Relaxed structures from a DFT study of interstitial C in AlN (P63mc)

They can include metastable forms and reference structures, such as a clean host or a free molecule. Learned potentials proposed many of the starting structures, and made any amorphous part.

A periodic cell (Al80CN80, net moment 2 μB), relaxed in HSE06:
161
Lattice="-12.4285 0 0 6.2142 -5.3817 9.9579 -1.5536 13.4542 0" pbc="T T T"
Al -10.86 4.468 0.015
Al -7.775 4.481 -0.001
Al -4.665 4.482 0.001
Al -9.32 7.176 0.003
Al -10.876 9.877 0.007
Al -7.772 9.868 0.002
Al -9.332 12.577 0.006
Al -6.221 12.56 0.003
Al -3.116 12.558 0.001
N -9.763 1.517 1.376
N -10.918 -0.962 1.898
N -7.753 -0.896 1.914
N -4.659 -0.898 1.908
N -1.565 -0.901 1.906
N -6.151 1.79 1.901
N -3.105 1.8 1.897
N -0.065 1.789 1.897
N -10.865 4.505 1.921
N -4.66 4.48 1.901
N -1.544 4.485 1.9
N -7.734 4.55 1.9
N -9.322 7.184 1.904
N -6.194 7.194 1.896
N -3.106 7.166 1.895
N -0.005 7.182 1.896
N -1.571 9.842 1.897
N -10.875 9.876 1.905
N -7.765 9.859 1.903
N -4.657 9.866 1.898
C -9.082 1.941 2.401
Al -11.042 0.795 2.511
Al -4.621 0.898 2.496
Al -1.586 0.894 2.495
Al -6.217 3.587 2.499
Al -3.102 3.591 2.486
Al 0.007 3.582 2.496
Al -10.889 6.306 2.494
Al -7.745 6.327 2.486
Al -4.655 6.271 2.478
Al -1.551 6.276 2.484
Al -9.328 8.976 2.487
Al -6.205 8.976 2.485
Al -3.115 8.954 2.486
Al -0.004 8.974 2.481
Al -7.759 11.642 2.487
Al -1.583 11.62 2.487
Al -10.88 11.67 2.498
Al -4.663 11.654 2.49
Al -7.551 0.816 2.649
Al -9.28 3.827 2.651
N -9.317 -1.788 4.4
N -6.209 -1.798 4.382
N -3.107 -1.794 4.395
N -0.005 -1.8 4.386
N -4.641 0.902 4.397
N -1.555 0.9 4.394
N 1.523 0.877 4.394
N -6.214 3.588 4.406
N -3.101 3.588 4.391
N 0.008 3.592 4.4
N -7.765 6.293 4.383
N -4.655 6.271 4.374
N -1.55 6.278 4.385
N 1.544 6.296 4.395
N -9.331 8.97 4.381
N -6.211 8.971 4.391
N -3.112 8.964 4.392
N -0.004 8.974 4.381
N -7.677 0.855 4.516
N -9.314 3.69 4.518
Al -9.301 1.807 4.878
Al -7.754 -0.929 5.032
Al -4.665 -0.893 4.973
Al -1.548 -0.893 4.971
Al 1.55 -0.909 4.993
Al -6.169 1.806 5.042
Al -3.097 1.798 4.991
Al -0.005 1.8 4.995
Al -7.736 4.519 5.038
Al -4.653 4.485 4.981
Al -1.551 4.486 4.981
Al 1.532 4.518 5.031
Al -9.323 7.18 4.98
Al -6.206 7.166 4.953
Al -3.106 7.165 4.965
Al -0.007 7.185 4.981
Al -7.78 9.867 4.952
Al -4.659 9.867 4.976
Al -1.553 9.865 4.968
Al 1.548 9.866 4.977
N -6.247 -3.578 6.834
N 3.108 1.791 6.838
N -6.217 7.141 6.834
N -3.115 -3.592 6.894
N 0.006 -3.583 6.862
N 3.097 -3.59 6.876
N -7.767 -0.916 6.916
N -4.671 -0.89 6.868
N -1.544 -0.889 6.866
N 1.553 -0.902 6.888
N -6.193 1.805 6.924
N -3.103 1.793 6.89
N 0.001 1.799 6.889
N -7.75 4.49 6.919
N -4.654 4.485 6.883
N -1.555 4.485 6.883
N 1.537 4.498 6.915
N -9.324 7.174 6.88
N -3.107 7.162 6.86
N -0.007 7.178 6.882
Al -3.107 -1.763 7.423
Al -7.772 0.9 7.45
Al 3.105 3.579 7.447
Al -6.273 8.935 7.357
Al -3.082 8.952 7.419
Al -6.21 -1.803 7.478
Al -0.002 -1.795 7.47
Al 3.102 -1.801 7.482
Al -4.652 0.894 7.49
Al -1.547 0.9 7.474
Al 1.566 0.901 7.455
Al -6.202 3.596 7.497
Al -3.106 3.589 7.475
Al -0.006 3.59 7.483
Al -7.771 6.28 7.48
Al -4.662 6.279 7.463
Al -1.557 6.277 7.473
Al 1.548 6.288 7.483
Al -0.004 8.97 7.469
Al 3.096 8.971 7.463
N -4.77 -4.548 9.198
N -1.541 -4.491 9.308
N -3.104 -1.781 9.314
N 1.544 -4.485 9.366
N 4.639 -4.487 9.361
N -6.202 -1.804 9.379
N -0.007 -1.797 9.373
N 3.103 -1.796 9.378
N -4.655 0.886 9.386
N -1.553 0.898 9.371
N 1.554 0.893 9.362
N 4.661 0.894 9.362
N -6.209 3.591 9.389
N -3.111 3.591 9.375
N -0.007 3.589 9.377
N 3.1 3.577 9.358
N -7.785 6.267 9.374
N -4.666 6.29 9.369
N -1.564 6.282 9.376
N 1.544 6.281 9.378
Al -3.182 -3.633 9.58
Al -6.222 -3.607 9.941
Al -6.234 7.178 9.942
Al -0.012 -3.592 9.956
Al 3.098 -3.589 9.957
Al 4.666 -0.9 9.953
Al -6.214 1.789 9.953
Al 0.004 1.793 9.952
Al 3.108 1.788 9.95
Al 1.554 4.482 9.95
Al 4.649 4.475 9.952

A periodic cell (Al80CN80, charge +2), relaxed in HSE06:
161
Lattice="-12.4285 0 0 6.2142 -5.3817 9.9579 -1.5536 13.4542 0" pbc="T T T"
Al -12.433 1.78 0.01
Al -6.217 1.796 0.016
Al -3.111 1.802 0.028
Al -4.662 4.481 0.002
Al -6.2 7.169 0.006
Al -3.121 7.169 0.006
Al -7.763 9.881 0.022
Al -4.661 9.866 0.021
Al -1.557 9.881 0.019
Al -12.423 12.563 0.012
Al -9.323 12.561 0.017
Al -6.214 12.565 0.026
Al -3.112 12.56 0.024
Al -10.874 6.277 1.719
N -10.875 4.415 1.783
N -9.263 7.21 1.787
N -0.057 7.21 1.788
N -10.871 -0.898 1.906
N -7.768 -0.899 1.913
N -4.658 -0.891 1.919
N -1.558 -0.897 1.917
N -9.316 1.786 1.899
N -6.215 1.796 1.913
N -3.108 1.8 1.92
N -0.002 1.787 1.908
N -7.773 4.488 1.896
N -4.661 4.482 1.905
N -1.547 4.489 1.898
N -6.21 7.173 1.903
N -3.111 7.173 1.903
N -10.875 9.859 1.896
N -7.766 9.873 1.916
N -4.661 9.868 1.915
N -1.554 9.872 1.912
Al -10.872 0.893 2.485
Al -7.763 0.894 2.493
Al -4.661 0.903 2.504
Al -1.561 0.896 2.495
Al -9.323 3.579 2.455
Al -6.216 3.587 2.491
Al -3.106 3.59 2.495
Al 0.003 3.581 2.46
Al -7.765 6.283 2.46
Al -4.661 6.273 2.481
Al -1.556 6.284 2.461
Al -9.317 8.972 2.465
Al -6.212 8.968 2.489
Al -3.108 8.97 2.489
Al -0.004 8.972 2.466
Al -10.875 11.658 2.49
Al -7.764 11.669 2.497
Al -4.664 11.662 2.504
Al -1.553 11.668 2.489
C -10.874 6.276 3.662
N -9.323 -1.802 4.39
N -6.208 -1.782 4.399
N -3.113 -1.796 4.406
N 0.001 -1.781 4.387
N -7.757 0.894 4.396
N -4.66 0.904 4.41
N -1.567 0.897 4.398
N 1.556 0.9 4.388
N -9.325 3.585 4.377
N -6.223 3.589 4.399
N -3.099 3.592 4.401
N 0.004 3.585 4.379
N -7.77 6.284 4.381
N -4.661 6.27 4.38
N -1.552 6.285 4.381
N -9.319 8.971 4.383
N -6.217 8.962 4.391
N -3.102 8.966 4.392
N -0.004 8.972 4.385
N 1.552 6.282 4.836
Al -7.771 -0.902 4.972
Al -4.657 -0.886 4.994
Al -1.557 -0.899 4.973
Al 1.556 -0.897 4.979
Al -9.304 1.764 4.969
Al -6.21 1.793 4.991
Al -3.112 1.796 4.992
Al -0.016 1.762 4.968
Al -7.768 4.484 4.984
Al -4.661 4.482 4.972
Al -1.554 4.485 4.986
Al -6.183 7.173 4.975
Al -3.138 7.175 4.975
Al -7.748 9.896 4.971
Al -4.661 9.863 4.977
Al -1.572 9.903 4.976
Al 1.553 9.875 4.993
Al 1.554 4.19 5.133
Al -9.069 7.325 5.135
Al -0.254 7.327 5.137
N -6.22 -3.6 6.868
N -3.106 -3.602 6.872
N 0.006 -3.59 6.876
N 3.106 -3.593 6.889
N -7.777 -0.903 6.866
N -4.66 -0.893 6.913
N -1.545 -0.903 6.866
N 1.554 -0.895 6.877
N -6.211 1.794 6.911
N -3.11 1.795 6.912
N 0.006 1.804 6.866
N 3.103 1.804 6.866
N -7.78 4.494 6.878
N -4.66 4.496 6.866
N -1.54 4.494 6.88
N 1.554 4.462 6.945
N -9.303 7.188 6.946
N -6.219 7.171 6.875
N -3.101 7.171 6.874
N -0.02 7.191 6.948
Al -6.232 -1.804 7.445
Al -3.088 -1.81 7.442
Al -7.785 0.885 7.444
Al -1.536 0.884 7.443
Al -6.213 3.609 7.446
Al -3.108 3.61 7.446
Al 0.004 -1.793 7.47
Al 3.102 -1.79 7.472
Al -4.66 0.897 7.49
Al 1.554 0.896 7.466
Al -0.024 3.573 7.516
Al 3.131 3.573 7.516
Al -7.744 6.269 7.518
Al -4.659 6.284 7.472
Al -1.577 6.269 7.52
Al 1.552 6.28 7.511
Al -6.214 8.968 7.469
Al -3.103 8.967 7.471
Al -0.002 9.002 7.523
Al 3.105 8.999 7.519
N -6.244 -1.82 9.336
N -3.077 -1.82 9.334
N -1.52 0.884 9.334
N 4.627 0.884 9.335
N -6.221 3.628 9.336
N -3.099 3.628 9.338
N -4.663 -4.483 9.369
N -1.544 -4.492 9.369
N 1.555 -4.477 9.399
N 4.651 -4.483 9.397
N 0.005 -1.799 9.369
N 3.102 -1.797 9.371
N 1.554 0.895 9.365
N -0.006 3.586 9.396
N 3.112 3.587 9.395
N -7.768 6.286 9.396
N -4.659 6.289 9.369
N -1.552 6.284 9.398
N 1.551 6.278 9.389
N -4.661 0.898 9.49
Al -4.66 -1.008 9.847
Al -1.544 -0.905 9.945
Al 4.651 -0.903 9.947
Al -6.308 1.85 9.851
Al -3.013 1.849 9.85
Al -4.661 4.499 9.948
Al -3.096 -3.606 9.953

A periodic cell (Al80CN80, charge +4), relaxed in HSE06:
161
Lattice="-12.4285 0 0 6.2142 -5.3817 9.9579 -1.5536 13.4542 0" pbc="T T T"
Al -10.862 4.535 0.006
Al -7.752 4.507 0.002
Al -1.564 4.542 0.006
Al -9.309 7.179 0.007
Al -6.223 7.173 0.006
Al -10.838 9.835 0.008
Al -4.699 9.835 0.009
Al -7.767 9.856 0.003
Al -9.287 12.536 0.007
Al -6.248 12.538 0.007
Al -9.116 1.916 0.073
Al -3.312 1.921 0.071
Al -12.429 2.035 0.125
Al -1.554 9.61 0.079
Al -12.232 12.44 0.124
Al -3.303 12.441 0.125
N -10.863 -0.903 1.932
N -7.773 -0.897 1.897
N -4.654 -0.897 1.897
N -1.565 -0.903 1.932
N -9.339 1.783 1.884
N -6.213 1.783 1.887
N -3.088 1.784 1.882
N 0 1.813 1.931
N -10.881 4.485 1.895
N -7.773 4.47 1.897
N -4.653 4.472 1.889
N -1.549 4.492 1.895
N -9.321 7.174 1.911
N -6.213 7.169 1.91
N -3.104 7.189 1.891
N -0.004 7.192 1.89
N -10.874 9.874 1.903
N -7.766 9.869 1.91
N -4.661 9.873 1.904
N -1.554 9.889 1.888
Al -10.874 0.901 2.535
Al -7.756 0.885 2.51
Al -4.67 0.885 2.509
Al -1.555 0.901 2.535
Al -9.331 3.607 2.507
Al -6.21 3.584 2.487
Al -3.097 3.609 2.507
Al -0.003 3.631 2.541
Al -10.882 6.285 2.482
Al -7.768 6.269 2.482
Al -4.652 6.272 2.478
Al -1.554 6.292 2.491
Al -9.318 8.968 2.486
Al -6.216 8.964 2.486
Al -3.126 8.966 2.509
Al 0.019 8.968 2.509
Al -10.843 11.646 2.541
Al -4.692 11.645 2.541
Al -7.767 11.663 2.487
Al -1.554 11.659 2.536
N -9.321 -1.788 4.416
N -6.214 -1.769 4.379
N -3.107 -1.789 4.415
N 0 -1.791 4.406
N -7.772 0.906 4.391
N -4.654 0.904 4.389
N -1.552 0.896 4.4
N 1.551 0.898 4.402
N -9.328 3.582 4.392
N -6.211 3.584 4.384
N -3.1 3.581 4.387
N -0.004 3.589 4.409
N -7.769 6.266 4.395
N -4.642 6.268 4.372
N -1.553 6.278 4.384
N 1.536 6.271 4.375
N -9.33 8.977 4.399
N -6.206 8.975 4.398
N -3.101 8.975 4.395
N -0.006 8.976 4.396
Al -9.343 7.162 4.908
Al -6.191 7.159 4.906
Al -7.767 9.895 4.912
Al -7.765 -0.882 4.985
Al -4.662 -0.883 4.985
Al -1.553 -0.891 5.003
Al 1.551 -0.891 5.002
Al -9.323 1.795 4.994
Al -6.211 1.796 4.981
Al -3.105 1.798 4.995
Al -0.003 1.799 5.002
Al -7.766 4.462 4.954
Al -4.653 4.476 4.968
Al -1.557 4.489 4.99
Al 1.547 4.483 4.983
Al -3.099 7.17 4.969
Al -0.009 7.172 4.971
Al -4.646 9.873 4.969
Al -1.554 9.868 4.994
Al 1.539 9.874 4.969
N -6.214 -3.562 6.825
N -9.339 7.166 6.823
N -6.195 7.165 6.821
N -3.107 -3.588 6.897
N 0 -3.589 6.892
N 3.108 -3.586 6.897
N -7.77 -0.885 6.881
N -4.658 -0.888 6.881
N -1.553 -0.899 6.894
N 1.552 -0.897 6.894
N -6.213 1.798 6.88
N -3.102 1.794 6.884
N -0.002 1.791 6.888
N 3.104 1.798 6.887
N -7.768 4.483 6.888
N -4.655 4.479 6.871
N -1.554 4.485 6.884
N 1.551 4.481 6.88
N -3.103 7.176 6.872
N -0.004 7.177 6.873
Al -7.768 6.284 7.237
Al -9.314 8.967 7.241
Al -6.221 8.966 7.24
Al -6.214 -1.764 7.432
Al -6.2 3.586 7.444
Al 3.094 3.587 7.45
Al -4.64 6.263 7.424
Al 1.533 6.267 7.429
Al -3.101 8.958 7.445
Al -0.006 8.959 7.446
Al -3.109 -1.779 7.451
Al -0.001 -1.792 7.47
Al 3.11 -1.776 7.45
Al -7.768 0.912 7.462
Al -4.654 0.91 7.463
Al -1.553 0.901 7.474
Al 1.548 0.902 7.468
Al -3.099 3.583 7.466
Al -0.008 3.583 7.467
Al -1.554 6.271 7.457
C -7.768 8.081 9.22
N -5.027 -4.69 9.287
N 5.027 -4.69 9.287
N -6.216 -1.719 9.344
N -4.61 6.245 9.341
N 1.502 6.247 9.343
N -7.768 6.712 9.282
N -1.563 -4.504 9.359
N 1.565 -4.502 9.359
N -3.122 -1.792 9.362
N -0.001 -1.807 9.374
N 3.123 -1.785 9.36
N -4.649 0.916 9.366
N -1.554 0.894 9.375
N 1.546 0.901 9.369
N 4.656 0.93 9.365
N -6.203 3.607 9.358
N -3.096 3.58 9.371
N -0.009 3.576 9.371
N 3.094 3.606 9.362
N -1.553 6.271 9.363
Al 0 -3.592 9.955
Al 1.535 -0.873 9.956
Al -6.197 1.781 9.954
Al 3.086 1.78 9.956

A periodic cell (Al80CN80, charge -2), relaxed in HSE06:
161
Lattice="-12.4285 0 0 6.2142 -5.3817 9.9579 -1.5536 13.4542 0" pbc="T T T"
Al -12.422 1.796 0.005
Al -9.324 1.788 0
Al -6.22 1.801 0.011
Al -3.106 1.809 0.013
Al -7.776 4.487 0.003
Al -4.662 4.488 0.008
Al -1.547 4.488 0.002
Al -6.22 7.164 0.012
Al -3.103 7.163 0.012
Al -10.875 9.856 0.007
Al -7.784 9.863 0.022
Al -1.537 9.861 0.022
Al -12.428 12.549 0.01
Al -9.323 12.551 0.01
N -9.252 7.206 1.765
N -0.067 7.205 1.765
N -10.869 -0.907 1.908
N -7.773 -0.904 1.908
N -4.66 -0.891 1.875
N -1.554 -0.9 1.871
N -9.325 1.786 1.893
N -6.224 1.8 1.911
N -3.105 1.807 1.912
N 0.012 1.789 1.898
N -10.872 4.498 1.888
N -7.778 4.484 1.899
N -4.662 4.481 1.909
N -1.543 4.485 1.899
N -6.209 7.164 1.903
N -3.113 7.165 1.904
N -10.874 9.842 1.913
N -7.778 9.863 1.915
N -4.661 9.862 1.874
N -1.542 9.86 1.916
Al -10.874 6.362 2.27
Al -10.872 0.885 2.492
Al -7.771 0.889 2.49
Al -4.66 0.897 2.472
Al -1.553 0.887 2.467
Al -9.332 3.584 2.5
Al -6.226 3.596 2.502
Al -3.096 3.6 2.502
Al 0.012 3.586 2.499
Al -7.785 6.291 2.479
Al -4.661 6.28 2.497
Al -1.536 6.292 2.479
Al -9.328 8.932 2.546
Al 0.008 8.931 2.546
Al -6.214 8.97 2.476
Al -3.108 8.971 2.477
Al -10.875 11.636 2.5
Al -7.759 11.657 2.478
Al -4.662 11.656 2.451
Al -1.561 11.654 2.48
N -10.874 6.966 3.925
N -9.319 -1.794 4.397
N -6.186 -1.771 4.381
N -3.116 -1.8 4.369
N -0.023 -1.772 4.385
N -7.746 0.864 4.387
N -4.657 0.915 4.38
N -1.58 0.871 4.373
N 1.554 0.864 4.393
N -9.293 3.473 4.376
N -0.029 3.477 4.376
N -6.231 3.604 4.398
N -3.09 3.611 4.398
N -7.773 6.293 4.368
N -4.661 6.287 4.389
N -1.548 6.297 4.368
N -6.205 8.971 4.386
N -3.118 8.975 4.387
N -9.26 9.055 4.439
N -0.059 9.055 4.44
Al -7.754 -0.923 4.971
Al -4.649 -0.88 4.963
Al -1.575 -0.906 4.964
Al 1.549 -0.922 4.98
Al -9.3 1.727 4.981
Al -0.024 1.728 4.974
Al -6.217 1.804 4.966
Al -3.102 1.813 4.961
Al -7.832 4.507 4.981
Al -4.661 4.497 4.967
Al -1.488 4.511 4.98
Al -9.34 7.196 5.022
Al -6.226 7.175 4.973
Al -3.096 7.177 4.974
Al 0.019 7.198 5.022
Al -7.733 9.898 4.996
Al -4.664 9.863 4.971
Al -1.585 9.897 4.999
Al 1.555 9.852 4.991
Al 1.554 4.216 5.112
C 1.553 6.016 5.117
N -6.18 -3.551 6.898
N -3.109 -3.589 6.878
N 3.108 -3.571 6.903
N -0.031 -3.549 6.902
N -7.757 -0.911 6.872
N -4.65 -0.882 6.869
N -1.57 -0.903 6.866
N 1.549 -0.901 6.885
N -6.215 1.797 6.87
N -3.104 1.804 6.866
N -0.016 1.755 6.874
N 3.121 1.754 6.878
N -7.782 4.489 6.881
N -4.661 4.493 6.86
N -1.539 4.493 6.881
N -6.2 7.173 6.878
N -3.122 7.176 6.88
N 1.554 4.299 7.031
N -9.218 7.271 6.97
N -0.102 7.272 6.972
Al 1.554 6.264 7.118
Al -4.656 0.908 7.448
Al -1.561 0.881 7.449
Al -6.218 3.607 7.439
Al -3.102 3.611 7.438
Al -6.198 -1.78 7.47
Al -3.111 -1.8 7.461
Al -0.014 -1.777 7.478
Al 3.109 -1.789 7.472
Al -7.763 0.876 7.45
Al 1.552 0.894 7.47
Al -0.028 3.544 7.52
Al 3.134 3.543 7.521
Al -7.762 6.291 7.49
Al -4.661 6.28 7.468
Al -1.559 6.295 7.491
Al -6.214 8.963 7.469
Al -3.108 8.967 7.471
Al -0.019 9.012 7.499
Al 3.127 9.011 7.496
N -4.658 0.902 9.347
N -1.542 0.879 9.333
N 4.649 0.881 9.334
N -6.209 3.607 9.327
N -3.113 3.609 9.326
N 1.552 6.272 9.304
N -4.658 -4.491 9.371
N -1.555 -4.487 9.376
N 4.662 -4.452 9.398
N 1.551 -4.45 9.403
N -6.207 -1.787 9.369
N -3.109 -1.799 9.361
N -0.007 -1.784 9.379
N 3.108 -1.779 9.376
N 1.552 0.896 9.372
N -0.034 3.565 9.408
N 3.139 3.564 9.409
N -7.751 6.267 9.39
N -4.661 6.275 9.375
N -1.57 6.27 9.392
Al -4.657 -0.895 9.947
Al -6.242 1.815 9.88
Al -3.078 1.817 9.881
Al 1.553 4.499 9.894
Al 0.023 7.167 9.894
Al 3.084 7.164 9.892

A periodic cell (Al80CN80, charge -1, net moment 1 μB), relaxed in HSE06:
161
Lattice="-12.4285 0 0 6.2142 -5.3817 9.9579 -1.5536 13.4542 0" pbc="T T T"
Al -12.419 1.805 0.023
Al -6.213 1.793 0.001
Al -3.112 1.804 0.012
Al -7.771 4.479 -0.001
Al -4.661 4.485 0.005
Al -1.545 4.482 0.007
Al -6.219 7.16 0.012
Al -3.103 7.159 0.017
Al -10.874 9.859 0.003
Al -7.782 9.863 0.017
Al -1.541 9.86 0.024
Al -12.418 12.557 0.02
Al -9.315 12.553 0.003
N -10.858 4.454 1.835
N -9.28 7.186 1.819
N -0.045 7.207 1.811
N -10.867 -0.897 1.915
N -7.767 -0.904 1.901
N -4.659 -0.897 1.878
N -1.56 -0.891 1.874
N -9.315 1.781 1.892
N -6.216 1.795 1.902
N -3.112 1.804 1.908
N 0.011 1.804 1.92
N -7.77 4.481 1.899
N -4.66 4.481 1.906
N -1.539 4.485 1.911
N -6.209 7.166 1.901
N -3.114 7.168 1.906
N -10.873 9.854 1.907
N -7.782 9.862 1.914
N -4.667 9.869 1.874
N -1.558 9.873 1.911
Al -10.877 6.293 2.311
Al -10.869 0.896 2.497
Al -7.764 0.888 2.484
Al -4.661 0.894 2.478
Al -1.554 0.899 2.471
Al -9.325 3.578 2.483
Al -6.219 3.589 2.498
Al -3.099 3.595 2.498
Al 0.03 3.61 2.509
Al -7.772 6.283 2.482
Al -4.662 6.276 2.493
Al -1.544 6.289 2.493
Al -9.329 8.937 2.507
Al -6.215 8.968 2.472
Al -3.117 8.972 2.474
Al -0.008 8.965 2.498
Al -10.872 11.648 2.496
Al -7.762 11.657 2.478
Al -4.661 11.66 2.462
Al -1.564 11.669 2.476
C 1.29 6.493 4.154
N -9.318 -1.801 4.395
N -6.205 -1.792 4.38
N -3.116 -1.788 4.374
N -0.026 -1.753 4.38
N -7.749 0.868 4.383
N -4.662 0.902 4.382
N -1.567 0.903 4.376
N 1.555 0.886 4.398
N -9.293 3.503 4.372
N -6.227 3.592 4.398
N -3.103 3.595 4.395
N 0.017 3.577 4.416
N -7.72 6.288 4.372
N -4.677 6.276 4.386
N -1.657 6.287 4.389
N -9.31 8.965 4.416
N -6.217 8.972 4.383
N -3.132 8.983 4.386
N -0.073 9.087 4.391
Al -7.761 -0.916 4.973
Al -4.661 -0.89 4.967
Al -1.573 -0.882 4.966
Al 1.549 -0.908 4.977
Al -9.295 1.741 4.98
Al -6.217 1.796 4.971
Al -3.11 1.803 4.968
Al -0.012 1.773 4.98
Al -7.806 4.5 4.986
Al -4.666 4.488 4.973
Al -1.542 4.503 4.985
Al -6.197 7.178 4.98
Al -3.159 7.188 4.986
Al -0.19 7.306 4.981
Al -7.76 9.878 4.98
Al -4.676 9.876 4.971
Al -1.605 9.927 4.982
Al 1.541 9.852 4.989
Al 1.614 4.258 5.15
Al -9.161 7.214 5.121
N 1.946 6.002 5.305
N -6.192 -3.562 6.88
N -3.111 -3.59 6.873
N -0.015 -3.571 6.885
N 3.111 -3.586 6.893
N -7.762 -0.913 6.871
N -4.654 -0.89 6.87
N -1.563 -0.906 6.864
N 1.551 -0.905 6.879
N -6.215 1.792 6.874
N -3.107 1.796 6.872
N -0.018 1.754 6.878
N 3.126 1.753 6.879
N -7.778 4.487 6.891
N -4.66 4.489 6.87
N -1.547 4.48 6.885
N -6.186 7.174 6.884
N -3.114 7.178 6.887
N -0.051 7.211 6.877
N -9.181 7.272 7.027
N 1.547 4.285 7.051
Al 1.597 6.24 7.223
Al -6.204 -1.787 7.463
Al -3.107 -1.801 7.454
Al -0.007 -1.788 7.472
Al 3.107 -1.794 7.47
Al -7.76 0.872 7.461
Al -4.659 0.901 7.455
Al -1.563 0.877 7.457
Al 1.553 0.89 7.468
Al -0.037 3.53 7.528
Al 3.14 3.53 7.534
Al -6.215 3.595 7.452
Al -3.108 3.596 7.453
Al -7.723 6.279 7.525
Al -4.651 6.277 7.479
Al -1.552 6.279 7.476
Al -6.215 8.967 7.472
Al -3.11 8.97 7.47
Al -0.005 8.977 7.476
Al 3.133 9.021 7.524
N -3.097 -1.805 9.347
N -1.548 0.88 9.348
N 4.654 0.881 9.35
N -6.209 3.599 9.344
N -3.112 3.597 9.346
N 1.558 6.273 9.291
N -4.661 -4.486 9.375
N -1.551 -4.488 9.37
N 1.554 -4.476 9.375
N 4.665 -4.449 9.414
N -6.214 -1.794 9.356
N 0 -1.793 9.372
N 3.108 -1.786 9.374
N -4.66 0.897 9.353
N 1.553 0.894 9.37
N -0.034 3.564 9.413
N 3.137 3.564 9.415
N -7.741 6.267 9.41
N -4.655 6.276 9.379
N -1.556 6.272 9.375
Al -4.653 -0.911 9.92
Al -6.233 1.806 9.909
Al -3.089 1.802 9.91
Al 1.552 4.491 9.901
Al 0.025 7.161 9.914
Al 3.094 7.17 9.903
Al -3.105 -3.593 9.955

A periodic cell (Al80CN80, charge +3, net moment 1 μB), relaxed in HSE06:
161
Lattice="-12.4285 0 0 6.2142 -5.3817 9.9579 -1.5536 13.4542 0" pbc="T T T"
Al -9.194 1.868 0.045
Al -3.235 1.873 0.044
Al -10.87 4.525 0.004
Al -1.558 4.53 0.005
Al -9.313 7.178 0.002
Al -6.219 7.17 0
Al -1.553 9.715 0.049
Al -10.846 9.848 0.005
Al -4.69 9.847 0.006
Al -7.766 9.859 -0.001
Al -9.297 12.54 0.005
Al -6.238 12.541 0.006
Al -12.429 1.979 0.126
Al -12.276 12.469 0.126
Al -3.258 12.469 0.126
N -10.864 -0.901 1.945
N -7.773 -0.897 1.897
N -4.654 -0.897 1.897
N -1.563 -0.902 1.945
N -9.341 1.782 1.883
N -6.213 1.784 1.889
N -3.085 1.783 1.881
N 0 1.809 1.943
N -10.881 4.485 1.895
N -7.773 4.47 1.893
N -4.652 4.473 1.888
N -1.549 4.492 1.897
N -9.322 7.175 1.902
N -6.212 7.169 1.9
N -3.103 7.19 1.89
N -0.004 7.193 1.89
N -10.874 9.875 1.9
N -7.766 9.87 1.902
N -4.66 9.873 1.901
N -1.553 9.894 1.886
Al -10.873 0.901 2.538
Al -7.76 0.889 2.502
Al -4.666 0.888 2.502
Al -1.555 0.9 2.538
Al -9.329 3.602 2.499
Al -6.211 3.585 2.485
Al -3.098 3.603 2.499
Al -0.002 3.626 2.536
Al -10.881 6.286 2.48
Al -7.768 6.271 2.476
Al -4.652 6.274 2.474
Al -1.554 6.292 2.49
Al -9.318 8.968 2.481
Al -6.216 8.964 2.48
Al -3.121 8.97 2.502
Al 0.014 8.972 2.502
Al -10.846 11.647 2.537
Al -4.689 11.645 2.537
Al -7.767 11.663 2.485
Al -1.553 11.66 2.54
N -9.318 -1.791 4.416
N -6.214 -1.771 4.376
N -3.11 -1.792 4.416
N 0.001 -1.792 4.413
N -7.772 0.906 4.389
N -4.655 0.904 4.388
N -1.553 0.896 4.408
N 1.553 0.898 4.409
N -9.326 3.585 4.39
N -6.212 3.588 4.384
N -3.101 3.582 4.385
N -0.002 3.59 4.409
N -7.768 6.271 4.38
N -4.644 6.27 4.367
N -1.553 6.279 4.384
N 1.538 6.273 4.371
N -9.327 8.976 4.385
N -6.208 8.973 4.384
N -3.102 8.976 4.393
N -0.004 8.976 4.394
Al -9.337 7.166 4.917
Al -6.197 7.163 4.914
Al -7.767 9.889 4.921
Al -7.763 -0.884 4.984
Al -4.664 -0.885 4.985
Al -1.555 -0.895 5.004
Al 1.555 -0.894 5.004
Al -9.32 1.798 4.994
Al -6.212 1.799 4.978
Al -3.107 1.798 4.995
Al -0.002 1.799 5.002
Al -7.766 4.476 4.959
Al -4.654 4.481 4.967
Al -1.557 4.489 4.987
Al 1.55 4.487 4.982
Al -3.102 7.172 4.969
Al -0.005 7.173 4.971
Al -4.656 9.866 4.975
Al -1.553 9.865 4.996
Al 1.549 9.868 4.976
N -6.214 -3.554 6.819
N -9.346 7.163 6.816
N -6.189 7.161 6.815
N -3.116 -3.595 6.895
N 0.001 -3.592 6.893
N 3.117 -3.593 6.896
N -7.767 -0.884 6.882
N -4.661 -0.886 6.882
N -1.555 -0.902 6.896
N 1.556 -0.899 6.896
N -6.214 1.803 6.879
N -3.104 1.794 6.885
N -0.001 1.79 6.891
N 3.107 1.803 6.888
N -7.768 4.496 6.884
N -4.654 4.482 6.871
N -1.554 4.485 6.882
N 1.55 4.483 6.88
N -3.103 7.175 6.872
N -0.003 7.175 6.874
Al -7.767 6.305 7.303
Al -9.296 8.957 7.308
Al -6.239 8.956 7.307
Al -6.214 -1.773 7.44
Al -6.206 3.596 7.444
Al -4.647 6.27 7.432
Al 1.541 6.272 7.436
Al -3.107 8.959 7.449
Al 0.001 8.96 7.449
Al -3.115 -1.788 7.452
Al 0 -1.795 7.471
Al 3.116 -1.786 7.452
Al -7.767 0.912 7.463
Al -4.658 0.91 7.464
Al -1.555 0.897 7.473
Al 1.553 0.901 7.47
Al -3.102 3.586 7.465
Al -0.005 3.584 7.466
Al 3.101 3.596 7.45
Al -1.553 6.273 7.458
C -7.767 8.078 9.013
N -4.967 -4.658 9.292
N 4.969 -4.659 9.292
N -7.767 6.64 9.288
N -1.571 -4.5 9.362
N 1.572 -4.499 9.362
N -3.129 -1.804 9.363
N 0.001 -1.805 9.372
N 3.13 -1.799 9.362
N -6.216 -1.747 9.356
N -4.658 0.915 9.366
N -1.556 0.889 9.373
N 1.556 0.899 9.37
N 4.659 0.924 9.365
N -6.212 3.619 9.358
N -3.101 3.584 9.368
N -0.005 3.579 9.369
N 3.105 3.618 9.362
N -4.63 6.261 9.352
N -1.552 6.274 9.364
N 1.523 6.261 9.354
Al 0 -3.591 9.955
Al -1.546 -0.889 9.956
Al 1.546 -0.885 9.954
Al -6.206 1.796 9.954
Al 3.097 1.793 9.955
